Relaxed structures from a DFT study of As substituting for Si at the (131) twin boundary in C54 TiSi2

They can include metastable forms and reference structures, such as a clean host or a free molecule. Learned potentials proposed many of the starting structures, and made any amorphous part.

A periodic cell (1 As, 95 Si and 48 Ti atoms), relaxed in r2SCAN with the first 24 atoms held:
144
Lattice="6.2638 7.4844 0 -3.5063 7.4844 0 0 0 27.4326" pbc="T T T"
Ti 1.402 2.964 0.413
Si 0.336 5.353 0.404
Si -0.906 8.06 0.448
Si 3.979 8.061 0.448
Ti 2.78 10.448 0.413
Si 1.715 12.837 0.404
Si 0.205 0.773 0.925
Si 1.583 8.257 0.925
Ti -2.142 5.871 0.962
Ti 2.743 5.87 0.962
Si -1.057 3.393 1.124
Si 0.322 10.877 1.124
Si 1.327 4.375 25.55
Ti 0.109 6.912 25.626
Ti 4.994 6.912 25.626
Si 2.706 11.86 25.55
Si -0.995 9.371 25.68
Si 3.89 9.371 25.68
Si -2.344 6.435 25.895
Si 2.541 6.435 25.895
Si 0.037 1.687 26.008
Si 1.417 9.171 26.008
Ti -1.098 4.062 26.09
Ti 0.281 11.545 26.09
Ti 0.251 6.975 2.621
Ti 5.136 6.974 2.622
Si 1.452 4.503 2.73
Si -0.923 9.432 2.665
Si 3.962 9.432 2.665
Si 2.831 11.987 2.729
Ti 0.15 2.378 3.227
Si -0.996 4.834 3.224
Si 3.889 4.834 3.223
Ti 1.529 9.862 3.227
Si -2.196 7.37 3.289
Si 2.688 7.37 3.288
Ti 2.605 3.523 4.983
Si 1.428 5.998 4.959
Si 0.275 8.526 5.004
Si 5.16 8.525 5.004
Ti 3.984 11.007 4.983
Si 2.807 13.482 4.959
Ti -1.015 6.391 5.527
Ti 3.869 6.389 5.525
Si -2.171 8.862 5.497
Si 2.714 8.86 5.493
Si 0.164 3.909 5.559
Si 1.543 11.392 5.556
Si -1.106 2.508 7.202
Si 0.271 9.994 7.202
Si -2.275 5.05 7.285
Si 2.61 5.051 7.286
Ti -3.436 7.522 7.255
Ti 1.448 7.523 7.253
Ti 1.334 2.912 7.819
Si 0.165 5.398 7.787
Si 3.888 7.912 7.845
Ti 2.713 10.392 7.811
Si 1.542 12.88 7.783
Si -0.995 7.917 7.851
Si 0.051 1.558 9.54
Ti -1.104 4.047 9.507
Si -2.26 6.526 9.513
Si 2.62 6.524 9.516
Si 1.428 9.041 9.537
Ti 0.271 11.528 9.509
Si -1.018 9.403 10.048
Si 3.865 9.406 10.033
Si 1.342 4.437 10.109
Ti 5.057 6.905 10.145
Si 2.719 11.904 10.087
Ti 0.175 6.907 10.155
Si 0.071 3.146 11.796
Si 1.445 10.608 11.792
Ti -2.195 8.071 11.874
Ti 2.695 8.069 11.86
Si -1.114 5.609 11.965
Si 3.77 5.605 11.962
Si 0.261 8.56 12.206
Si 5.142 8.59 12.16
Si 2.735 13.269 12.217
Si 1.363 5.82 12.306
Ti 2.495 3.432 12.369
Ti 3.865 10.916 12.37
Si 1.015 2.13 14.079
Ti -0.033 4.51 14.121
Si -1.194 6.896 14.134
Si 2.383 9.564 14.078
Ti 1.352 11.994 14.123
Si 3.546 6.898 14.152
As 2.536 14.173 14.643
Si 1.144 6.672 14.716
Ti -0.024 9.08 14.712
Ti 4.873 9.055 14.691
Si 2.423 4.063 14.85
Si 3.817 11.486 14.854
Si -0.088 2.96 16.447
Si -1.21 5.515 16.379
Si 3.654 5.523 16.404
Ti -2.398 7.977 16.354
Ti 2.49 7.984 16.362
Si 1.293 10.453 16.454
Ti 2.595 12.587 16.945
Ti 1.215 5.09 16.966
Si 0.051 7.585 17.034
Si -1.146 10.122 16.955
Si 3.738 10.123 16.966
Si 4.919 7.599 17.081
Si -0.052 1.495 18.706
Ti -1.23 3.957 18.708
Si -2.408 6.436 18.731
Si 2.476 6.437 18.741
Si 1.323 8.971 18.692
Ti 0.146 11.438 18.713
Si 0.039 6.104 19.236
Si 4.926 6.096 19.242
Si 1.212 3.579 19.297
Ti -1.117 8.576 19.265
Ti 3.768 8.578 19.271
Si 2.59 11.06 19.297
Si 2.494 4.98 20.939
Si 3.873 12.465 20.935
Ti 1.316 7.45 20.988
Ti 6.202 7.45 20.987
Si 0.152 9.924 21.019
Si 5.038 9.927 21.021
Si 1.223 2.097 21.526
Si 2.601 9.582 21.524
Ti 0.055 4.583 21.556
Si -1.124 7.059 21.59
Si 3.761 7.059 21.592
Ti 1.433 12.065 21.556
Ti 2.498 3.453 23.248
Ti 3.876 10.938 23.248
Si 1.346 5.941 23.28
Si 0.152 8.457 23.251
Si 5.037 8.457 23.251
Si 2.725 13.426 23.279
Si 0.052 3.069 23.841
Si -1.085 5.584 23.777
Si 3.8 5.584 23.778
Si 1.431 10.552 23.84
Ti -2.284 8.082 23.87
Ti 2.601 8.082 23.87

A periodic cell (1 As, 95 Si and 48 Ti atoms), relaxed in r2SCAN with the first 24 atoms held:
144
Lattice="6.2638 7.4844 0 -3.5063 7.4844 0 0 0 27.4326" pbc="T T T"
Ti 1.402 2.964 0.413
Si 0.336 5.353 0.404
Si -0.906 8.06 0.448
Si 3.979 8.061 0.448
Ti 2.78 10.448 0.413
Si 1.715 12.837 0.404
Si 0.205 0.773 0.925
Si 1.583 8.257 0.925
Ti -2.142 5.871 0.962
Ti 2.743 5.87 0.962
Si -1.057 3.393 1.124
Si 0.322 10.877 1.124
Si 1.327 4.375 25.55
Ti 0.109 6.912 25.626
Ti 4.994 6.912 25.626
Si 2.706 11.86 25.55
Si -0.995 9.371 25.68
Si 3.89 9.371 25.68
Si -2.344 6.435 25.895
Si 2.541 6.435 25.895
Si 0.037 1.687 26.008
Si 1.417 9.171 26.008
Ti -1.098 4.062 26.09
Ti 0.281 11.545 26.09
Ti 0.246 6.972 2.621
Ti 5.131 6.973 2.622
Si 1.447 4.5 2.729
Si -0.928 9.43 2.663
Si 3.958 9.431 2.665
Si 2.827 11.985 2.73
Ti 0.144 2.375 3.23
Si -1.002 4.83 3.227
Si 3.883 4.831 3.225
Ti 1.523 9.859 3.229
Si -2.201 7.367 3.291
Si 2.683 7.367 3.29
Ti 2.596 3.517 4.983
Si 1.418 5.99 4.958
Si 0.264 8.52 5.003
Si 5.149 8.521 5.007
Ti 3.975 11.002 4.987
Si 2.798 13.478 4.96
Ti -1.026 6.383 5.532
Ti 3.858 6.383 5.53
Si -2.184 8.855 5.499
Si 2.702 8.856 5.497
Si 0.155 3.901 5.564
Si 1.533 11.387 5.56
Si -1.121 2.501 7.207
Ti 1.432 7.506 7.249
Si 0.256 9.987 7.198
Si -2.29 5.044 7.293
Si 2.592 5.04 7.288
Ti -3.452 7.516 7.26
Ti 1.318 2.899 7.826
Si 0.147 5.382 7.796
Si -1.008 7.91 7.85
Ti 2.696 10.387 7.82
Si 1.52 12.869 7.779
Si 3.871 7.906 7.854
Ti -1.121 4.034 9.524
Si -2.273 6.543 9.522
Si 2.604 6.506 9.518
Si 1.403 9.002 9.493
Ti 0.261 11.511 9.521
Si 0.03 1.553 9.556
Si -1.045 9.373 10.047
Si 3.849 9.374 10.025
Si 1.327 4.418 10.12
Ti 5.038 6.896 10.144
Si 2.722 11.964 10.065
Ti 0.157 6.891 10.15
Si 0.048 3.115 11.832
As 1.412 10.563 11.791
Ti -2.25 8.07 11.905
Ti 2.634 8.088 11.902
Si -1.136 5.601 11.964
Si 3.728 5.681 11.992
Si 5.089 8.549 12.178
Si 1.329 5.808 12.296
Si 0.183 8.437 12.252
Si 2.72 13.31 12.289
Ti 2.486 3.438 12.374
Ti 3.833 10.913 12.372
Si 1.048 2.135 14.122
Ti -0.022 4.522 14.13
Ti 1.356 11.996 14.112
Si -1.23 6.903 14.179
Si 3.655 6.923 14.184
Si 2.444 9.572 14.221
Si 1.168 6.696 14.68
Ti 0.016 9.085 14.71
Ti 4.914 9.096 14.688
Si 2.544 14.189 14.656
Si 2.439 4.079 14.845
Si 3.814 11.574 14.838
Ti -2.374 7.993 16.346
Si -1.198 5.528 16.396
Si 3.689 5.528 16.386
Ti 2.511 7.981 16.371
Si -0.068 2.982 16.455
Si 1.309 10.465 16.467
Ti 1.238 5.105 16.96
Si 0.069 7.596 17.026
Si 4.962 7.595 17.02
Si -1.127 10.135 16.958
Si 3.76 10.135 16.953
Ti 2.617 12.59 16.957
Si -0.037 1.494 18.688
Ti -1.216 3.966 18.711
Si -2.392 6.448 18.735
Si 2.493 6.447 18.738
Si 1.339 8.976 18.692
Ti 0.163 11.45 18.713
Si 0.057 6.111 19.233
Si 4.942 6.113 19.228
Si 1.226 3.582 19.295
Ti -1.101 8.586 19.262
Ti 3.786 8.586 19.259
Si 2.606 11.067 19.294
Si 2.504 4.986 20.937
Si 3.883 12.471 20.933
Ti 1.325 7.456 20.988
Ti 6.211 7.457 20.985
Si 0.163 9.931 21.02
Si 5.048 9.931 21.017
Si 1.232 2.102 21.521
Si 2.61 9.586 21.521
Ti 0.064 4.588 21.554
Si -1.115 7.065 21.588
Si 3.771 7.065 21.587
Ti 1.443 12.072 21.552
Ti 2.503 3.457 23.247
Si 5.042 8.46 23.25
Ti 3.882 10.941 23.246
Si 1.352 5.945 23.28
Si 0.157 8.46 23.251
Si 2.73 13.43 23.279
Si 0.057 3.071 23.839
Si -1.081 5.587 23.776
Si 3.804 5.587 23.776
Si 1.436 10.555 23.839
Ti -2.28 8.084 23.869
Ti 2.605 8.084 23.869

A periodic cell (1 As, 95 Si and 48 Ti atoms), relaxed in r2SCAN with the first 24 atoms held:
144
Lattice="6.2638 7.4844 0 -3.5063 7.4844 0 0 0 27.4326" pbc="T T T"
Ti 1.402 2.964 0.413
Si 0.336 5.353 0.404
Si -0.906 8.06 0.448
Si 3.979 8.061 0.448
Ti 2.78 10.448 0.413
Si 1.715 12.837 0.404
Si 0.205 0.773 0.925
Si 1.583 8.257 0.925
Ti -2.142 5.871 0.962
Ti 2.743 5.87 0.962
Si -1.057 3.393 1.124
Si 0.322 10.877 1.124
Si 1.327 4.375 25.55
Ti 0.109 6.912 25.626
Ti 4.994 6.912 25.626
Si 2.706 11.86 25.55
Si -0.995 9.371 25.68
Si 3.89 9.371 25.68
Si -2.344 6.435 25.895
Si 2.541 6.435 25.895
Si 0.037 1.687 26.008
Si 1.417 9.171 26.008
Ti -1.098 4.062 26.09
Ti 0.281 11.545 26.09
Ti 0.247 6.972 2.622
Ti 5.132 6.972 2.622
Si 1.449 4.499 2.729
Si -0.927 9.429 2.664
Si 3.959 9.429 2.664
Si 2.827 11.984 2.729
Ti 0.146 2.374 3.231
Si -1.001 4.83 3.226
Si 3.884 4.83 3.227
Ti 1.524 9.858 3.23
Si -2.2 7.366 3.292
Si 2.684 7.366 3.291
Ti 2.598 3.514 4.984
Si 1.421 5.99 4.959
Si 0.266 8.517 5.005
Si 5.152 8.517 5.005
Ti 3.977 10.999 4.985
Si 2.8 13.473 4.961
Ti -1.024 6.38 5.531
Ti 3.863 6.381 5.531
Si -2.18 8.852 5.501
Si 2.706 8.853 5.497
Si 0.157 3.899 5.559
Si 1.535 11.383 5.563
Si -1.118 2.503 7.206
Si 0.259 9.983 7.208
Si -2.287 5.039 7.291
Si 2.599 5.03 7.284
Ti -3.449 7.509 7.258
Ti 1.436 7.512 7.254
Ti 1.32 2.894 7.824
Si 0.15 5.38 7.788
Si 3.881 7.917 7.841
Ti 2.701 10.382 7.824
Si 1.53 12.863 7.795
Si -1.01 7.904 7.857
Si 2.586 6.523 9.446
Ti -1.12 4.028 9.518
Si -2.284 6.505 9.517
Si 1.408 9.03 9.545
Ti 0.259 11.519 9.533
Si 0.032 1.539 9.551
Si 1.322 4.421 10.111
Ti 0.155 6.889 10.143
Si -1.035 9.386 10.054
Si 3.844 9.381 10.052
Si 2.712 11.895 10.127
Ti 5.031 6.882 10.161
Si 0.064 3.121 11.819
Si 1.462 10.507 11.826
Si -1.123 5.586 11.941
Ti 2.658 8.05 11.901
Ti -2.232 8.059 11.888
As 3.755 5.606 11.976
Si 0.214 8.498 12.206
Si 5.118 8.577 12.19
Si 1.284 5.815 12.286
Si 2.789 13.287 12.323
Ti 2.493 3.432 12.371
Ti 3.863 10.91 12.38
Si 1.036 2.122 14.108
Ti -0.02 4.524 14.126
Si 2.421 9.602 14.133
Ti 1.356 12.006 14.123
Si -1.231 6.913 14.167
Si 3.646 6.944 14.239
Si 1.176 6.714 14.656
Ti 0.008 9.102 14.693
Ti 4.897 9.105 14.696
Si 2.541 14.193 14.661
Si 3.813 11.567 14.848
Si 2.429 4.08 14.85
Ti -2.378 7.999 16.346
Si -1.202 5.539 16.386
Si 3.681 5.533 16.397
Ti 2.501 8.001 16.372
Si -0.069 2.987 16.456
Si 1.306 10.469 16.459
Ti 1.233 5.113 16.958
Si 0.066 7.602 17.023
Si 4.956 7.604 17.023
Si -1.128 10.14 16.955
Si 3.758 10.143 16.953
Ti 2.612 12.598 16.953
Si -0.041 1.498 18.688
Ti -1.219 3.971 18.71
Si -2.395 6.452 18.733
Si 2.49 6.45 18.739
Si 1.336 8.981 18.69
Ti 0.159 11.453 18.713
Si 0.053 6.117 19.23
Si 4.938 6.115 19.23
Si 1.223 3.587 19.293
Ti -1.104 8.59 19.261
Ti 3.782 8.59 19.259
Si 2.602 11.071 19.292
Si 2.501 4.989 20.936
Si 3.88 12.475 20.933
Ti 1.323 7.46 20.987
Ti 6.209 7.46 20.985
Si 0.161 9.934 21.019
Si 5.046 9.934 21.017
Si 1.229 2.105 21.521
Si 2.609 9.589 21.52
Ti 0.061 4.591 21.552
Si -1.117 7.068 21.587
Si 3.769 7.068 21.587
Ti 1.441 12.075 21.552
Ti 2.502 3.459 23.247
Si 0.156 8.462 23.25
Si 5.041 8.463 23.249
Ti 3.881 10.944 23.246
Si 1.35 5.946 23.279
Si 2.729 13.431 23.278
Si 0.056 3.072 23.839
Si -1.082 5.588 23.775
Si 3.803 5.588 23.775
Si 1.435 10.556 23.838
Ti -2.281 8.085 23.869
Ti 2.604 8.085 23.869

A periodic cell (1 As, 95 Si and 48 Ti atoms), relaxed in r2SCAN with the first 24 atoms held:
144
Lattice="6.2638 7.4844 0 -3.5063 7.4844 0 0 0 27.4326" pbc="T T T"
Ti 1.402 2.964 0.413
Si 0.336 5.353 0.404
Si -0.906 8.06 0.448
Si 3.979 8.061 0.448
Ti 2.78 10.448 0.413
Si 1.715 12.837 0.404
Si 0.205 0.773 0.925
Si 1.583 8.257 0.925
Ti -2.142 5.871 0.962
Ti 2.743 5.87 0.962
Si -1.057 3.393 1.124
Si 0.322 10.877 1.124
Si 1.327 4.375 25.55
Ti 0.109 6.912 25.626
Ti 4.994 6.912 25.626
Si 2.706 11.86 25.55
Si -0.995 9.371 25.68
Si 3.89 9.371 25.68
Si -2.344 6.435 25.895
Si 2.541 6.435 25.895
Si 0.037 1.687 26.008
Si 1.417 9.171 26.008
Ti -1.098 4.062 26.09
Ti 0.281 11.545 26.09
Ti 0.245 6.97 2.622
Ti 5.13 6.971 2.622
Si 1.446 4.497 2.728
Si -0.929 9.428 2.664
Si 3.956 9.428 2.663
Si 2.825 11.982 2.729
Ti 0.143 2.371 3.232
Si -1.005 4.827 3.227
Si 3.881 4.828 3.228
Ti 1.521 9.856 3.232
Si -2.204 7.365 3.293
Si 2.682 7.365 3.291
Ti 2.593 3.51 4.984
Si 1.416 5.987 4.959
Si 0.259 8.516 5.007
Si 5.147 8.515 5.007
Ti 3.971 10.994 4.986
Si 2.792 13.47 4.961
Ti -1.033 6.376 5.53
Ti 3.856 6.377 5.533
Si -2.188 8.85 5.504
Si 2.699 8.85 5.499
Si 0.154 3.892 5.558
Si 1.528 11.38 5.564
Si -1.121 2.499 7.211
Si 0.247 9.979 7.207
Si -2.313 5.035 7.287
Si 2.589 5.041 7.281
Ti -3.455 7.503 7.265
Ti 1.431 7.511 7.262
Si 0.109 5.389 7.729
Si 3.879 7.914 7.836
Ti 2.691 10.375 7.825
Si 1.515 12.856 7.796
Ti 1.311 2.9 7.851
Si -1.017 7.899 7.853
Ti -1.117 4.026 9.529
Si -2.281 6.496 9.531
Si 2.616 6.57 9.496
Ti 0.232 11.501 9.529
Si 0.019 1.516 9.562
Si 1.41 9.027 9.562
Si -1.025 9.302 10.049
Ti 5.033 6.871 10.143
Si 3.843 9.379 10.057
Si 2.692 11.891 10.122
As 1.309 4.417 10.166
Ti 0.158 6.874 10.156
Si 1.417 10.586 11.837
Ti -2.256 8.056 11.932
Ti 2.626 8.06 11.893
Si 0.024 3.012 11.967
Si -1.137 5.609 11.999
Si 3.755 5.611 11.988
Si 0.2 8.528 12.199
Si 5.062 8.458 12.185
Si 2.716 13.276 12.29
Ti 2.47 3.432 12.376
Si 1.349 5.835 12.368
Ti 3.845 10.908 12.372
Ti -0.013 4.528 14.148
Si 2.428 9.616 14.122
Ti 1.362 12.014 14.134
Si 1.077 2.139 14.172
Si -1.213 6.914 14.18
Si 3.66 6.921 14.179
Si 2.559 14.206 14.638
Si 1.172 6.711 14.697
Ti 0.029 9.104 14.693
Ti 4.92 9.117 14.657
Si 2.449 4.099 14.85
Si 3.817 11.587 14.841
Ti -2.367 8 16.347
Si -1.193 5.544 16.395
Si 3.692 5.547 16.396
Ti 2.52 8.006 16.351
Si -0.063 2.988 16.461
Si 1.319 10.475 16.456
Si 3.767 10.147 16.946
Ti 1.242 5.114 16.962
Si 0.08 7.609 17.029
Si 4.967 7.612 17.012
Si -1.118 10.144 16.957
Ti 2.621 12.601 16.954
Si -0.033 1.499 18.687
Ti -1.211 3.972 18.709
Si -2.388 6.455 18.735
Si 2.497 6.457 18.737
Si 1.345 8.986 18.692
Ti 0.168 11.46 18.71
Si 0.06 6.12 19.229
Si 4.945 6.123 19.225
Si 1.231 3.588 19.293
Ti -1.096 8.593 19.26
Ti 3.79 8.595 19.255
Si 2.61 11.075 19.29
Si 2.507 4.992 20.934
Si 3.886 12.476 20.933
Ti 1.328 7.463 20.987
Ti 6.214 7.462 20.985
Si 0.166 9.937 21.018
Si 5.05 9.936 21.017
Si 1.234 2.107 21.519
Si 2.613 9.592 21.518
Ti 1.446 12.079 21.549
Ti 0.067 4.593 21.551
Si -1.112 7.07 21.587
Si 3.773 7.071 21.585
Ti 2.505 3.46 23.246
Si 0.158 8.464 23.249
Si 5.044 8.464 23.249
Ti 3.883 10.944 23.245
Si 1.353 5.948 23.278
Si 2.732 13.432 23.278
Si 0.059 3.073 23.838
Si -1.079 5.589 23.775
Si 3.806 5.589 23.774
Si 1.438 10.558 23.837
Ti -2.278 8.086 23.868
Ti 2.607 8.087 23.868

A periodic cell (1 As, 95 Si and 48 Ti atoms), relaxed in r2SCAN with the first 24 atoms held:
144
Lattice="6.2638 7.4844 0 -3.5063 7.4844 0 0 0 27.4326" pbc="T T T"
Ti 1.402 2.964 0.413
Si 0.336 5.353 0.404
Si -0.906 8.06 0.448
Si 3.979 8.061 0.448
Ti 2.78 10.448 0.413
Si 1.715 12.837 0.404
Si 0.205 0.773 0.925
Si 1.583 8.257 0.925
Ti -2.142 5.871 0.962
Ti 2.743 5.87 0.962
Si -1.057 3.393 1.124
Si 0.322 10.877 1.124
Si 1.327 4.375 25.55
Ti 0.109 6.912 25.626
Ti 4.994 6.912 25.626
Si 2.706 11.86 25.55
Si -0.995 9.371 25.68
Si 3.89 9.371 25.68
Si -2.344 6.435 25.895
Si 2.541 6.435 25.895
Si 0.037 1.687 26.008
Si 1.417 9.171 26.008
Ti -1.098 4.062 26.09
Ti 0.281 11.545 26.09
Ti 0.247 6.972 2.622
Ti 5.132 6.973 2.622
Si 1.448 4.5 2.729
Si -0.927 9.43 2.664
Si 3.958 9.431 2.664
Si 2.826 11.986 2.73
Ti 0.145 2.375 3.229
Si -1.002 4.831 3.225
Si 3.883 4.831 3.226
Ti 1.524 9.86 3.23
Si -2.201 7.366 3.29
Si 2.684 7.367 3.291
Ti 2.597 3.517 4.984
Si 1.42 5.992 4.959
Si 0.266 8.519 5.004
Si 5.151 8.52 5.005
Ti 3.975 11.002 4.983
Si 2.798 13.477 4.96
Ti -1.024 6.382 5.529
Ti 3.86 6.384 5.53
Si -2.181 8.853 5.496
Si 2.704 8.856 5.499
Si 0.154 3.903 5.56
Si 1.534 11.387 5.562
Si -1.122 2.504 7.204
Si 0.261 9.986 7.205
Si -2.288 5.042 7.29
Si 2.597 5.039 7.288
Ti -3.45 7.516 7.258
Ti 1.435 7.514 7.255
Ti 1.32 2.893 7.809
Si 0.148 5.383 7.783
Si -1.008 7.906 7.847
Ti 2.698 10.386 7.824
Si 1.529 12.871 7.79
Si 3.876 7.914 7.853
Si 0.03 1.553 9.545
Ti -1.121 4.036 9.52
Si -2.278 6.518 9.512
Si 2.608 6.508 9.483
Si 1.411 9.029 9.546
Ti 0.257 11.524 9.519
Si -1.041 9.388 10.035
Si 1.323 4.399 10.078
Ti 5.042 6.899 10.146
Si 3.846 9.392 10.054
Si 2.705 11.912 10.11
Ti 0.159 6.892 10.157
Si 0.049 3.077 11.794
Si 1.438 10.623 11.811
Si -1.181 5.599 11.945
Ti -2.222 8.062 11.883
Ti 2.649 8.065 11.892
Si 3.821 5.597 11.956
Si 5.107 8.527 12.207
Si 0.213 8.615 12.177
As 1.352 5.829 12.311
Si 2.725 13.302 12.314
Ti 2.47 3.45 12.373
Ti 3.859 10.908 12.38
Si 1.031 2.112 14.107
Ti -0.027 4.515 14.118
Si 2.405 9.599 14.111
Ti 1.348 12.006 14.129
Si -1.242 6.909 14.156
Si 3.653 6.917 14.18
Ti 0.002 9.088 14.696
Ti 4.891 9.097 14.7
Si 2.537 14.188 14.674
Si 1.124 6.698 14.76
Si 3.808 11.562 14.849
Si 2.439 4.054 14.866
Ti -2.378 7.99 16.349
Si -1.206 5.531 16.388
Si 3.681 5.534 16.39
Ti 2.512 7.997 16.356
Si -0.069 2.977 16.454
Si 1.308 10.464 16.453
Ti 1.232 5.1 16.964
Si 0.068 7.599 17.036
Si 4.957 7.598 17.026
Si -1.127 10.13 16.96
Si 3.758 10.14 16.953
Ti 2.61 12.591 16.96
Si -0.039 1.492 18.691
Ti -1.217 3.967 18.711
Si -2.395 6.447 18.738
Si 2.492 6.448 18.738
Si 1.34 8.98 18.692
Ti 0.161 11.45 18.712
Si 0.054 6.112 19.232
Si 4.94 6.113 19.231
Si 1.224 3.581 19.297
Ti -1.102 8.585 19.264
Ti 3.784 8.587 19.261
Si 2.604 11.069 19.294
Si 2.503 4.987 20.935
Si 3.882 12.471 20.935
Ti 1.324 7.457 20.987
Ti 6.21 7.457 20.987
Si 0.161 9.931 21.02
Si 5.047 9.931 21.018
Si 1.23 2.102 21.523
Si 2.609 9.586 21.521
Ti 0.063 4.587 21.554
Si -1.115 7.065 21.589
Si 3.77 7.066 21.588
Ti 1.442 12.073 21.553
Ti 2.502 3.457 23.247
Ti 3.881 10.941 23.246
Si 1.351 5.945 23.28
Si 0.156 8.461 23.251
Si 5.042 8.461 23.25
Si 2.73 13.429 23.279
Si 0.057 3.071 23.84
Si -1.081 5.586 23.776
Si 3.804 5.587 23.776
Si 1.435 10.555 23.839
Ti -2.28 8.084 23.869
Ti 2.605 8.084 23.869

A periodic cell (96 Si and 48 Ti atoms), relaxed in r2SCAN with the first 24 atoms held:
144
Lattice="6.2638 7.4844 0 -3.5063 7.4844 0 0 0 27.4326" pbc="T T T"
Ti 1.402 2.964 0.413
Si 0.336 5.353 0.404
Si -0.906 8.06 0.448
Si 3.979 8.061 0.448
Ti 2.78 10.448 0.413
Si 1.715 12.837 0.404
Si 0.205 0.773 0.925
Si 1.583 8.257 0.925
Ti -2.142 5.871 0.962
Ti 2.743 5.87 0.962
Si -1.057 3.393 1.124
Si 0.322 10.877 1.124
Si 1.327 4.375 25.55
Ti 0.109 6.912 25.626
Ti 4.994 6.912 25.626
Si 2.706 11.86 25.55
Si -0.995 9.371 25.68
Si 3.89 9.371 25.68
Si -2.344 6.435 25.895
Si 2.541 6.435 25.895
Si 0.037 1.687 26.008
Si 1.417 9.171 26.008
Ti -1.098 4.062 26.09
Ti 0.281 11.545 26.09
Ti 0.247 6.971 2.623
Ti 5.132 6.971 2.623
Si 1.448 4.499 2.731
Si -0.927 9.429 2.666
Si 3.958 9.429 2.666
Si 2.827 11.983 2.731
Ti 0.145 2.373 3.233
Si -1.002 4.828 3.229
Si 3.884 4.829 3.229
Ti 1.524 9.857 3.233
Si -2.201 7.365 3.295
Si 2.684 7.365 3.295
Ti 2.596 3.514 4.989
Si 1.418 5.989 4.965
Si 0.265 8.517 5.01
Si 5.15 8.517 5.01
Ti 3.975 10.998 4.989
Si 2.797 13.473 4.965
Ti -1.026 6.379 5.536
Ti 3.859 6.38 5.536
Si -2.182 8.851 5.505
Si 2.703 8.851 5.505
Si 0.154 3.898 5.568
Si 1.533 11.383 5.569
Si -1.123 2.494 7.212
Si 0.256 9.978 7.212
Si -2.289 5.035 7.296
Si 2.596 5.035 7.296
Ti -3.452 7.509 7.264
Ti 1.433 7.509 7.264
Ti 1.317 2.894 7.83
Si 0.149 5.379 7.799
Ti 2.695 10.378 7.83
Si 1.528 12.863 7.799
Si -1.012 7.9 7.865
Si 3.873 7.9 7.865
Ti -1.123 4.026 9.525
Si -2.284 6.505 9.53
Si 2.602 6.505 9.529
Ti 0.255 11.51 9.525
Si 0.028 1.538 9.557
Si 1.407 9.022 9.557
Si 1.322 4.412 10.121
Si -1.044 9.381 10.056
Si 3.842 9.381 10.056
Si 2.7 11.897 10.122
Ti 0.153 6.884 10.15
Ti 5.038 6.884 10.151
Si 0.05 3.107 11.831
Si 1.43 10.591 11.832
Ti -2.236 8.057 11.906
Ti 2.65 8.057 11.905
Si -1.133 5.597 11.964
Si 3.753 5.597 11.963
Si 0.216 8.532 12.183
Si 5.101 8.533 12.183
Si 1.34 5.799 12.294
Si 2.719 13.284 12.295
Ti 2.475 3.423 12.375
Ti 3.854 10.908 12.375
Si 1.036 2.125 14.118
Ti -0.028 4.518 14.128
Si 2.416 9.609 14.118
Ti 1.351 12.003 14.129
Si -1.229 6.907 14.165
Si 3.656 6.907 14.164
Si 1.166 6.708 14.648
Si 2.545 14.191 14.65
Ti 0.008 9.097 14.682
Ti 4.893 9.096 14.682
Si 2.43 4.088 14.84
Si 3.808 11.571 14.841
Ti -2.38 7.996 16.341
Ti 2.505 7.996 16.342
Si -0.075 2.983 16.448
Si -1.206 5.537 16.382
Si 3.679 5.537 16.382
Si 1.304 10.467 16.448
Si -1.13 10.138 16.947
Si 3.755 10.138 16.948
Ti 1.229 5.11 16.95
Si 0.068 7.601 17.013
Si 4.953 7.601 17.013
Ti 2.608 12.594 16.951
Si -0.044 1.494 18.682
Ti -1.222 3.969 18.706
Si -2.397 6.451 18.728
Si 2.488 6.451 18.728
Si 1.335 8.978 18.682
Ti 0.157 11.453 18.706
Si 0.051 6.116 19.223
Si 4.936 6.116 19.223
Si 1.221 3.584 19.286
Ti -1.105 8.589 19.253
Ti 3.78 8.589 19.254
Si 2.599 11.069 19.286
Si 2.5 4.989 20.929
Si 3.879 12.473 20.929
Ti 1.321 7.459 20.982
Ti 6.206 7.459 20.982
Si 0.159 9.933 21.013
Si 5.044 9.933 21.013
Si 1.228 2.104 21.516
Ti 0.06 4.59 21.548
Si 2.607 9.588 21.516
Ti 1.439 12.074 21.548
Si -1.119 7.067 21.583
Si 3.767 7.067 21.583
Ti 2.501 3.458 23.243
Si 0.155 8.462 23.247
Si 5.04 8.462 23.246
Ti 3.88 10.943 23.243
Si 1.35 5.946 23.275
Si 2.728 13.431 23.275
Si 0.056 3.072 23.837
Si -1.082 5.588 23.773
Si 3.802 5.588 23.774
Si 1.434 10.556 23.837
Ti -2.281 8.085 23.867
Ti 2.603 8.085 23.867
